Relaxed surfaces of YB2C2 (P4/mbm)

Miller indices refer to the conventional cell with roughly a = 5.3 Å, c = 3.6 Å. A slab's termination, or an adsorbate's site, needn't be the most stable one. Unless it was free, the lattice is the bulk crystal's, which may come from another functional.

A (001) slab (24 B, 24 C and 12 Y atoms), relaxed in RPBE:
60
Lattice="7.6041 0 0 0 7.6041 0 0 0 26.1465" pbc="T T F"
Y 0 0 7.824
Y 3.802 0 7.824
B 1.901 2.934 9.349
B 5.703 4.671 9.349
C 0.67 1.868 9.429
C 3.133 1.868 9.429
C 4.472 5.736 9.429
C 6.935 5.736 9.429
C 5.703 0.703 9.503
B 1.901 0.839 9.495
B 4.663 1.946 9.454
B 6.744 1.946 9.454
C 5.703 3.164 9.494
C 1.901 4.44 9.494
B 0.861 5.658 9.454
B 2.941 5.658 9.454
B 5.703 6.765 9.495
C 1.901 6.901 9.503
Y 0 3.802 11.143
Y 3.802 3.802 11.143
Y 0 0 11.281
Y 3.802 0 11.281
B 1.901 2.948 13.043
B 5.703 4.656 13.043
C 5.703 0.674 13.092
B 1.901 0.854 13.103
C 0.675 1.901 13.073
C 3.127 1.901 13.073
B 4.66 1.901 13.073
B 6.747 1.901 13.073
C 5.703 3.128 13.055
C 1.901 4.477 13.055
B 0.858 5.703 13.073
B 2.944 5.703 13.073
C 4.477 5.703 13.073
C 6.93 5.703 13.073
B 5.703 6.751 13.103
C 1.901 6.93 13.092
Y 0 3.802 14.865
Y 3.802 3.802 14.865
Y 0 0 15.003
Y 3.802 0 15.003
C 5.703 3.099 16.643
C 1.901 4.505 16.643
C 5.703 0.638 16.653
C 0.67 1.934 16.718
C 3.133 1.934 16.718
B 4.663 1.856 16.693
B 6.744 1.856 16.693
B 1.901 2.963 16.651
B 5.703 4.641 16.651
B 0.861 5.749 16.693
B 2.941 5.749 16.693
C 4.472 5.67 16.718
C 6.935 5.67 16.718
C 1.901 6.966 16.653
B 1.901 0.869 16.798
B 5.703 6.736 16.798
Y 0 3.802 18.322
Y 3.802 3.802 18.322

A (001) slab with H added as an adsorbate (24 B, 24 C, 1 H and 12 Y atoms), relaxed in RPBE with the first 38 atoms held:
61
Lattice="7.6041 0 0 0 7.6041 0 0 0 26.1465" pbc="T T F"
Y 0 0 6.574
Y 3.802 0 6.574
B 1.901 2.934 8.099
B 5.703 4.671 8.099
B 1.901 0.839 8.245
C 0.67 1.868 8.179
C 3.133 1.868 8.179
B 4.663 1.946 8.204
B 6.744 1.946 8.204
C 5.703 3.164 8.244
C 1.901 4.44 8.244
B 0.861 5.658 8.204
B 2.941 5.658 8.204
C 4.472 5.736 8.179
C 6.935 5.736 8.179
B 5.703 6.765 8.245
C 5.703 0.703 8.253
C 1.901 6.901 8.253
Y 0 3.802 9.893
Y 3.802 3.802 9.893
Y 0 0 10.031
Y 3.802 0 10.031
C 5.703 0.674 11.842
C 0.675 1.901 11.823
C 3.127 1.901 11.823
B 4.66 1.901 11.823
B 6.747 1.901 11.823
B 1.901 2.948 11.793
C 5.703 3.128 11.805
C 1.901 4.477 11.805
B 5.703 4.656 11.793
B 0.858 5.703 11.823
B 2.944 5.703 11.823
C 4.477 5.703 11.823
C 6.93 5.703 11.823
C 1.901 6.93 11.842
B 1.901 0.854 11.853
B 5.703 6.751 11.853
Y 3.818 3.803 13.612
Y 7.588 3.803 13.611
Y 3.814 0.002 13.747
Y 7.592 0.003 13.747
C 5.703 0.64 15.424
C 0.671 1.927 15.446
C 3.131 1.927 15.446
B 1.901 2.958 15.354
C 1.901 4.506 15.366
B 0.859 5.754 15.427
B 2.943 5.754 15.428
C 1.901 6.967 15.386
B 1.901 0.865 15.524
B 4.661 1.855 15.465
B 6.745 1.855 15.465
C 5.703 3.097 15.456
B 5.703 4.638 15.457
C 4.472 5.674 15.485
C 6.935 5.674 15.485
B 5.703 6.738 15.561
Y 0.115 3.792 17.044
Y 3.687 3.792 17.044
H 1.901 3.814 18.391
